Relaxed structures: amorphous Ti59W27Nb14 oxide

A learned potential made each cell by melting and quenching, and DFT then relaxed it at 0 K.

A cell of the glass, with its volume free (Nb4O70Ti18W8), relaxed in r2SCAN+rVV10:
100
Lattice="11.1896 0 0 0 11.1896 0 0 0 11.1896" pbc="T T T"
Ti 10.272 10.821 0.292
Ti 6.862 6.524 0.406
O 1.239 3.332 0.54
O 2.56 8.307 0.74
O 8.108 5.142 0.896
O 0.669 9.829 0.932
O 4.998 1.788 1.088
W 6.786 10.131 1.081
O 3.314 10.905 1.08
O 4.72 4.272 1.341
O 10.405 4.748 1.605
O 10.164 0.246 1.925
O 5.956 6.425 1.937
O 7.139 0.426 2.019
O 5.456 9.344 2.035
Ti 0.957 4.271 2.061
Nb 2.373 9.754 2.064
O 2.459 5.414 2.152
O 8.076 9.046 2.259
Ti 8.597 4.158 2.431
Ti 5.062 2.838 2.536
W 4.252 5.609 2.54
O 9.19 2.479 2.796
O 6.915 3.32 2.769
O 3.318 2.314 3.045
O 1.356 0.061 3.148
O 1.425 8.122 3.141
O 4.027 7.332 3.195
O 0.825 3.033 3.315
Ti 7.722 1.637 3.506
O 3.475 9.881 3.694
Ti 10.599 11.116 3.693
Ti 4.903 8.85 3.769
O 4.603 4.566 3.898
O 8.962 5.115 3.917
O 8.701 0.019 4.045
Ti 8.412 9.348 3.979
O 10.323 9.383 3.965
O 5.773 1.506 4.068
Nb 1.976 1.669 4.129
O 0.561 5.67 4.188
O 6.557 9.603 4.388
W 1.188 7.455 4.759
O 0.072 1.082 5.086
Ti 10.191 5.288 5.201
O 8.132 2.166 5.305
O 3.283 1.039 5.383
O 5.136 7.948 5.491
O 1.187 9.069 5.643
Ti 5.057 1.013 5.695
O 2.663 6.936 5.657
O 10.698 7.129 5.683
O 8.194 8.324 5.714
O 1.672 2.816 5.854
Ti 6.536 9.197 6.349
O 5.284 10.551 6.339
O 8.832 5.758 6.543
O 10.575 3.929 6.55
O 7.816 10.841 6.569
W 8.05 1.358 6.948
O 6.138 1.888 6.942
W 0.47 1.967 6.892
W 4.095 7.55 7.062
O 4.365 5.672 7.153
Nb 9.46 7.721 7.22
O 3.031 9 7.213
O 9.888 1.413 7.278
O 1.241 0.356 7.391
Ti 1.244 9.685 7.443
O 10.678 9.134 7.465
O 5.666 8.247 7.76
O 8.128 3.363 7.945
Ti 9.47 4.61 7.921
O 10.104 6.484 8.436
O 8.166 8.617 8.379
O 0.834 2.743 8.497
O 5.766 4.184 8.568
O 7.661 1.099 8.83
O 3.601 7.095 8.918
W 4.427 5.391 9.082
W 6.598 2.614 9.203
O 1.482 8.984 9.199
O 5.048 1.73 9.516
O 3.17 4.393 9.68
O 9.92 4.331 9.801
Ti 8.494 8.691 10.159
O 2.561 1.24 10.297
Ti 1.108 2.206 10.312
O 5.58 5.988 10.423
O 10.95 0.99 10.522
O 10.301 9.053 10.469
O 8.666 6.908 10.64
O 7.145 3.035 10.762
Nb 0.989 8.319 10.844
Ti 4.268 0.834 10.997
O 5.662 10.75 10.967
Ti 9.874 5.52 11.1
O 0.251 6.616 11.06
O 8.389 10.422 11.093
O 6.871 8.407 11.169

A cell of the glass, with its volume free (Nb4O68Ti17W8), relaxed in r2SCAN+rVV10:
97
Lattice="10.914 0 0 0 10.914 0 0 0 10.914" pbc="T T T"
O 9.773 8.034 0.026
O 1.158 1.618 0.213
O 7.233 8.004 0.174
Ti 8.663 9.566 0.332
O 10.136 10.555 0.275
W 3.437 6.356 0.438
O 6.68 3.089 0.615
O 3.752 3.258 0.773
W 6.845 6.241 0.781
O 0.057 5.867 0.881
O 5.214 5.493 0.992
O 4.097 7.847 0.99
O 8.219 5.175 1.129
Ti 8.573 3.226 1.154
W 2.554 1.965 1.317
O 10.335 3.658 1.45
O 2.36 5.477 1.632
O 8.034 10.102 1.956
Ti 0.649 4.685 2.336
O 3.016 0.641 2.41
O 1.762 3.085 2.471
O 6.805 7.093 2.457
O 8.252 2.68 2.859
O 4.914 3.563 3.151
O 4.673 9.175 3.332
O 10.093 0.732 3.391
O 0.392 6.227 3.401
O 10.179 8.893 3.553
Ti 8.795 10.135 3.563
Nb 5.711 7.813 3.827
O 4.578 6.26 3.863
O 1.969 9.395 3.916
O 10.523 3.544 4.015
O 5.166 0.686 4.15
W 9.403 2.196 4.246
Nb 0.719 7.871 4.237
Nb 3.43 10.572 4.25
O 7.512 8.814 4.336
O 7.94 0.618 4.564
W 4.852 4.512 4.567
O 6.613 4.929 4.879
O 2.398 7.068 5.014
O 2.678 1.228 5.119
Ti 6.347 1.468 5.192
O 3.02 4.366 5.275
O 8.091 2.891 5.515
O 5.002 2.917 5.754
O 5.868 7.745 5.772
O 10.348 1.487 5.935
O 8.556 6.551 5.856
O 10.911 7.619 5.938
O 3.979 9.797 5.899
Ti 7.812 8.258 6.078
Ti 8.013 4.694 6.179
O 9.184 9.631 6.161
Ti 3.154 2.494 6.274
Ti 2.711 6.046 6.375
O 6.083 0.666 6.72
O 0.823 10.066 6.657
O 4.482 5.548 6.865
W 10.079 0.084 7.005
O 9.828 4.711 6.969
O 1.537 3.107 7.077
Ti 10.123 6.558 7.248
Ti 4.797 8.702 7.154
O 1.158 5.727 7.281
O 3.065 7.869 7.448
O 6.898 9.198 7.44
O 6.988 4.766 7.563
O 8.481 0.692 7.755
O 3.506 1.526 7.804
Ti 1.591 8.955 7.895
O 8.619 7.482 8.104
Ti 6.82 0.085 8.3
W 0.541 4.02 8.292
Ti 5.426 5.453 8.414
O 5.6 7.391 8.365
O 0.264 7.901 8.579
O 4.943 9.941 8.563
O 10.739 0.144 8.724
O 10.431 2.703 8.941
Ti 3.721 0.293 9.091
Ti 7.207 7.965 9.112
O 2.307 10.075 9.094
O 5.079 3.748 9.155
O 10.317 5.615 9.174
O 5.955 1.172 9.486
O 1.644 4.251 9.604
O 3.954 5.923 9.677
O 7.737 9.854 9.672
O 6.865 6.017 9.828
Ti 10.448 1.194 10.273
W 0.083 6.874 10.358
Nb 5.247 2.616 10.55
O 1.854 7.259 10.586
O 3.785 1.065 10.766
O 8.899 1.891 10.895

A cell of the glass, with its volume free (Nb4O70Ti18W8), relaxed in r2SCAN+rVV10:
100
Lattice="11.2365 0 0 0 11.2365 0 0 0 11.2365" pbc="T T T"
Ti 10.947 1.862 0.203
Ti 6.289 5.538 0.189
O 2.845 2.502 0.405
O 4.578 5.032 0.415
O 6.619 3.503 0.483
Nb 4.837 2.788 0.816
O 10.446 9.499 0.764
O 2.352 9.99 0.944
O 9.026 2.147 0.959
O 0.388 3.255 1.072
O 3.812 7.456 1.106
W 4.056 9.187 1.199
O 0.278 0.617 1.399
O 5.186 1.153 1.51
O 2.148 5.273 1.492
O 5.818 9.621 1.656
Ti 2.034 3.544 1.83
Ti 0.793 10.101 1.889
O 6.86 5.615 2.007
O 4.076 3.3 2.458
W 8.534 1.859 2.711
O 0.669 8.416 2.792
O 9.014 0.18 3.016
O 6.859 2.339 3.117
O 3.851 9.404 3.067
O 3.258 0.89 3.425
O 5.969 7.652 3.414
Ti 4.945 1.55 3.475
O 1.53 2.852 3.494
Ti 5.65 9.601 3.532
O 1.22 10.651 3.649
O 9.541 2.925 3.659
W 6.573 6.039 3.736
O 7.654 9.499 3.797
O 5.764 0.11 4.097
W 1.59 1.201 4.279
O 5.141 5.105 4.277
O 8.135 5.327 4.425
Ti 0.696 8.592 4.546
O 11.073 1.206 4.752
W 8.706 10.363 4.942
O 10.343 9.595 4.99
O 4.588 2.487 5.197
O 0.304 6.893 5.271
O 8.573 0.888 5.375
O 5.267 9.057 5.433
O 11.095 4.042 5.472
O 2.275 8.805 5.471
Ti 9.92 2.428 5.65
Ti 4.331 4.156 5.75
O 2.618 4.933 5.68
O 6.849 6.828 5.736
O 2.213 1.536 5.907
Nb 0.872 5.351 6.216
O 8.517 3.458 6.255
Ti 7.837 5.075 6.311
O 7.943 9.561 6.381
Ti 3.655 9.222 6.543
O 3.988 10.974 6.544
Ti 6.464 8.327 6.643
O 6.048 4.487 6.697
Ti 3.844 1.416 7.075
O 10.639 1.978 7.265
O 3.926 3.484 7.51
O 4.764 7.968 7.524
O 1.431 6.867 7.748
O 8.716 5.799 7.777
O 8.321 0.487 7.908
O 5.691 1.44 7.965
O 0.401 4.538 7.964
O 2.756 9.295 8.292
O 6.983 7.723 8.405
Nb 5.674 3.672 8.501
O 6.013 9.973 8.508
O 2.938 1.384 8.576
Ti 10.994 3.025 8.648
O 7.475 3.229 8.817
W 6.928 0.283 8.855
W 1.791 7.962 9.069
O 0.265 9.072 9.245
O 5.807 5.234 9.374
Nb 8.177 6.628 9.411
Ti 5.265 8.238 9.407
O 3.606 7.253 9.649
Ti 2.747 2.835 9.777
O 0.925 2.281 9.878
O 2.556 4.64 9.918
O 4.679 2.808 10.012
O 9.802 3.015 10.049
O 9.472 7.725 9.97
O 8.284 10.071 9.984
O 10.519 0.232 10.207
W 10.022 9.759 10.289
O 7.171 1.244 10.413
Ti 8.019 2.994 10.54
O 8.099 5.132 10.634
O 4.601 9.453 10.644
O 1.435 7.141 10.706
O 6.458 7.249 10.722
Ti 2.874 5.967 11.166

A cell of the glass, with its volume free (Nb4O68Ti17W8), relaxed in r2SCAN+rVV10:
97
Lattice="10.9113 0 0 0 10.9113 0 0 0 10.9113" pbc="T T T"
O 1.662 9.559 0.134
O 2.989 2.094 0.236
W 5.196 4.894 0.479
O 6.647 5.955 0.492
O 5.609 3.183 0.743
Nb 9.648 1.455 0.935
O 8.348 2.789 1.016
Ti 1.422 2.993 1
O 0.858 1.032 1.058
O 7.797 8.591 1.179
O 5.976 0.28 1.251
O 10.333 9.01 1.26
Ti 4.655 1.57 1.374
O 3.315 0.104 1.586
O 4.084 5.417 1.748
O 9.668 5.584 1.845
Nb 6.048 9.406 1.755
O 10.565 2.976 2.122
O 9.062 0.251 2.179
Ti 9.007 3.933 2.335
O 2.302 3.449 2.479
Ti 8.884 9.295 2.555
O 4.649 8.687 2.791
Ti 1.985 10.542 2.796
O 4.78 2.062 2.987
O 2.078 8.753 2.994
O 1.357 6.011 3.066
O 7.211 9.493 3.276
O 7.423 3.172 3.395
Ti 2.877 4.879 3.472
Nb 10.475 6.26 3.48
O 0.284 0 3.634
O 9.734 7.958 3.595
O 4.694 4.325 4.126
O 9.282 4.793 4.088
O 3.018 10.815 4.19
W 3.451 8.462 4.307
Ti 5.977 2.726 4.358
O 3.799 6.689 4.437
O 5.983 0.626 4.654
O 9.766 2.357 4.843
O 8.847 0.007 5.062
W 10.525 0.723 5.123
O 2.21 4.388 5.069
Ti 8.502 3.649 5.427
O 4.574 9.313 5.412
O 6.824 4.526 5.472
Ti 5.342 5.549 5.472
O 10.87 6.15 5.46
O 1.168 1.756 5.606
O 2.079 8.508 5.637
O 4.236 2.209 5.695
Ti 4.152 0.327 5.829
O 7.324 2.214 5.841
O 6.115 7.099 5.967
W 7.102 0.246 6.136
Ti 3.25 3.626 6.346
O 7.34 9.38 6.354
O 0.112 10.609 6.658
O 9.437 4.354 6.842
O 2.703 0.031 6.932
O 4.438 4.878 6.865
O 8.667 7.051 7.029
O 5.543 0.304 7.118
W 10.212 6.264 7.135
Ti 1.469 9.206 7.198
Ti 1.399 1.445 7.396
Ti 6.776 7.895 7.41
O 8.231 0.65 7.603
O 0.335 7.667 7.579
O 10.524 2.113 7.791
O 2.387 2.885 7.775
O 5.2 8.656 8.05
O 2.186 5.689 8.154
O 2.546 8.843 8.524
W 9.904 3.481 8.825
O 10.5 5.281 8.776
O 6.822 6.717 8.881
Ti 8.902 10.433 8.852
O 8.233 3.33 9.11
O 7.728 9.103 9.079
O 10.526 9.55 9.116
O 1.383 0.695 9.213
Ti 4.228 8.829 9.466
W 2.495 5.845 9.835
O 4.243 4.792 9.866
O 3.945 10.694 9.935
O 3.707 7.182 10.216
O 9.042 0.548 10.326
O 9.246 7.331 10.284
Ti 7.381 7.582 10.328
O 10.662 2.92 10.4
O 1.133 6.919 10.485
Nb 10.794 8.334 10.552
W 2.336 0.253 10.651
O 1.823 4.453 10.849
O 5.69 8.643 10.863

A cell of the glass, with its volume free (Nb4O68Ti17W8), relaxed in r2SCAN+rVV10:
97
Lattice="11.1328 0 0 0 11.1328 0 0 0 11.1328" pbc="T T T"
Ti 0.791 4.965 0.188
Ti 5.075 1.069 0.294
O 1.233 2.726 0.29
O 0.357 6.686 0.326
O 8.003 3.358 0.423
W 0.184 1.307 0.471
O 4.513 2.77 1.019
O 10.298 4.302 1.049
O 4.436 8.917 1.173
O 9.918 8.859 1.24
O 0.993 10.996 1.161
Nb 2.688 9.567 1.258
O 2.42 4.809 1.355
O 5.577 0.397 1.89
Ti 8.87 3.012 2.016
O 7.365 7.951 2.075
O 10.526 1.905 2.159
W 3.376 3.567 2.178
O 1.957 8.292 2.451
Ti 5.669 8.33 2.453
O 8.344 10.448 2.542
O 7.631 1.826 2.612
Ti 9.022 8.481 2.82
O 2.291 2.345 2.888
O 3.134 10.706 2.866
O 9.599 6.698 3.026
W 6.939 0.142 3.165
O 4.74 6.951 3.162
O 8.558 4.22 3.339
O 4.234 4.368 3.514
O 5.908 9.708 3.596
O 10.894 8.954 3.742
O 0.088 4.22 3.784
O 2.083 5.905 3.943
Ti 0.231 2.3 3.966
Nb 1.262 7.815 4.198
Nb 2.892 0.603 4.334
O 1.005 0.647 4.366
O 4.546 1.635 4.414
W 9.491 5.457 4.378
Ti 3.891 6.122 4.494
O 8.589 8.932 4.605
O 9.838 2.072 4.82
O 7.093 0.576 4.922
O 0.014 6.577 5.02
O 3.048 7.862 5.128
O 1.567 2.972 5.345
O 8.21 6.071 5.322
Nb 1.159 4.748 5.478
Ti 10.075 9.424 5.451
Ti 5.866 1.933 5.695
O 5.433 6.377 5.654
O 1.017 9.006 5.848
O 3.151 10.592 5.754
O 10.261 4.566 6
O 7.657 2.668 6.19
O 2.986 5.335 6.185
O 9.669 11.06 6.204
O 5.121 3.474 6.506
W 9.092 1.618 6.565
Ti 2.675 9.026 6.656
O 9.828 8.471 6.93
O 4.632 8.744 7.044
O 5.353 1.106 7.156
W 5.553 7.247 7.208
O 10.382 2.478 7.421
O 0.994 4.892 7.526
O 7.2 7.631 7.735
O 2.823 1.638 7.884
Ti 10.254 4.419 7.97
O 2.233 7.459 8.03
Ti 2.709 5.545 8.09
O 9.276 5.888 8.126
O 8.273 1.072 8.237
W 4.772 2.719 8.162
Ti 9.043 7.704 8.287
O 2.669 10.07 8.346
O 4.645 6.281 8.376
O 3.588 3.979 8.698
O 6.278 3.023 9.035
O 8.799 3.568 9.121
W 2.7 0.469 9.242
O 10.818 7.771 9.319
O 4.39 1.414 9.608
O 1.018 0.701 9.824
Ti 7.979 1.975 9.763
O 10.912 4.587 9.795
Ti 1.391 7.465 9.77
O 8.619 8.641 9.81
O 2.084 5.723 9.906
O 6.704 1.016 10.711
Ti 9.155 4.594 10.711
O 9.702 1.368 10.77
O 2.025 8.814 10.794
O 8.675 6.268 11.017
Ti 9.723 7.792 10.984
O 3.417 11.116 11.077

A cell of the glass, with its volume free (Nb4O68Ti17W8), relaxed in r2SCAN+rVV10:
97
Lattice="10.9957 0 0 0 10.9957 0 0 0 10.9957" pbc="T T T"
O 8.932 1.966 0.311
O 10.626 7.674 0.297
O 0.101 4.912 0.411
O 1.184 2.438 0.458
Ti 2.783 9.919 0.526
W 1.729 4.301 0.845
O 7.055 8.291 0.787
W 7.094 6.399 0.903
Ti 5.334 8.74 1.202
O 4.721 10.532 1.19
O 5.132 6.809 1.257
Ti 5.07 3.635 1.42
O 8.811 6.208 1.408
O 1.612 10.978 1.384
O 3.766 2.171 1.643
O 3.539 4.787 1.595
O 6.326 2.068 1.691
O 6.606 4.717 1.78
O 1.622 6.132 1.784
O 3.27 8.476 1.76
Ti 10.624 6.321 1.885
W 8.221 1.852 2.015
Ti 3.445 6.674 2.206
Ti 2.086 1.46 2.404
O 8.117 0.219 2.49
Ti 4.889 0.831 2.47
O 10.057 2.129 2.618
O 1.582 3.417 2.586
O 10.617 7.819 2.973
O 10.435 4.967 3.081
O 5.662 8.963 3.101
O 3.29 0.48 3.304
O 7.92 3.172 3.381
O 6.886 6.552 3.419
Ti 10.934 3.308 3.636
O 5.132 3.8 3.637
O 4.138 6.682 3.833
Nb 6.933 4.711 3.938
O 5.729 0.824 4.091
O 1.257 1.667 4.254
Ti 5.712 7.739 4.312
Ti 10.945 8.163 4.647
O 2.496 4.625 4.831
O 9.774 9.803 4.792
O 0.871 6.521 4.959
O 1.604 8.987 5.014
Ti 4.177 4.051 5.241
O 10.342 3.343 5.347
O 8.195 5.074 5.32
O 7.113 8.385 5.53
O 5.742 5.118 5.627
O 4.414 8.458 5.643
O 3.924 2.307 5.719
O 7.399 0.091 5.839
Ti 5.678 1.133 5.833
Ti 2.16 1.338 5.79
O 3.58 10.906 5.764
W 8.378 9.621 5.918
O 9.663 7.56 5.966
O 6.597 2.678 6.078
W 2.968 9.268 6.229
W 1.828 5.685 6.274
O 1.4 2.531 6.902
Ti 7.011 4.277 6.893
O 2.359 7.29 6.898
O 1.323 10.861 6.851
O 3.354 4.785 7.121
Nb 9.151 6.075 7.066
O 9.927 1.225 7.16
Nb 10.525 2.948 7.188
O 0.369 5.096 7.156
O 8.858 4.101 7.499
O 7.468 6.304 7.479
O 5.307 0.368 7.579
O 9.05 9.757 7.579
Ti 10.807 10.698 7.937
O 3.312 9.285 8.04
O 5.877 4.158 8.249
O 0.269 8.937 8.441
O 3.763 2.516 8.684
O 9.911 6.648 8.774
Nb 4.206 4.524 9.041
W 4.538 0.969 9.127
O 10.685 3.096 9.167
O 4.254 6.364 9.164
Ti 3.286 7.957 9.337
O 1.686 6.582 9.381
O 10.942 0.397 9.595
W 0.242 7.579 9.64
O 3.248 0.111 10.073
O 5.858 1.273 10.163
O 2.542 4.346 10.229
O 7.107 5.928 10.27
O 4.446 8.717 10.447
O 1.88 8.769 10.412
Ti 10.671 1.963 10.49
O 5.066 3.947 10.681
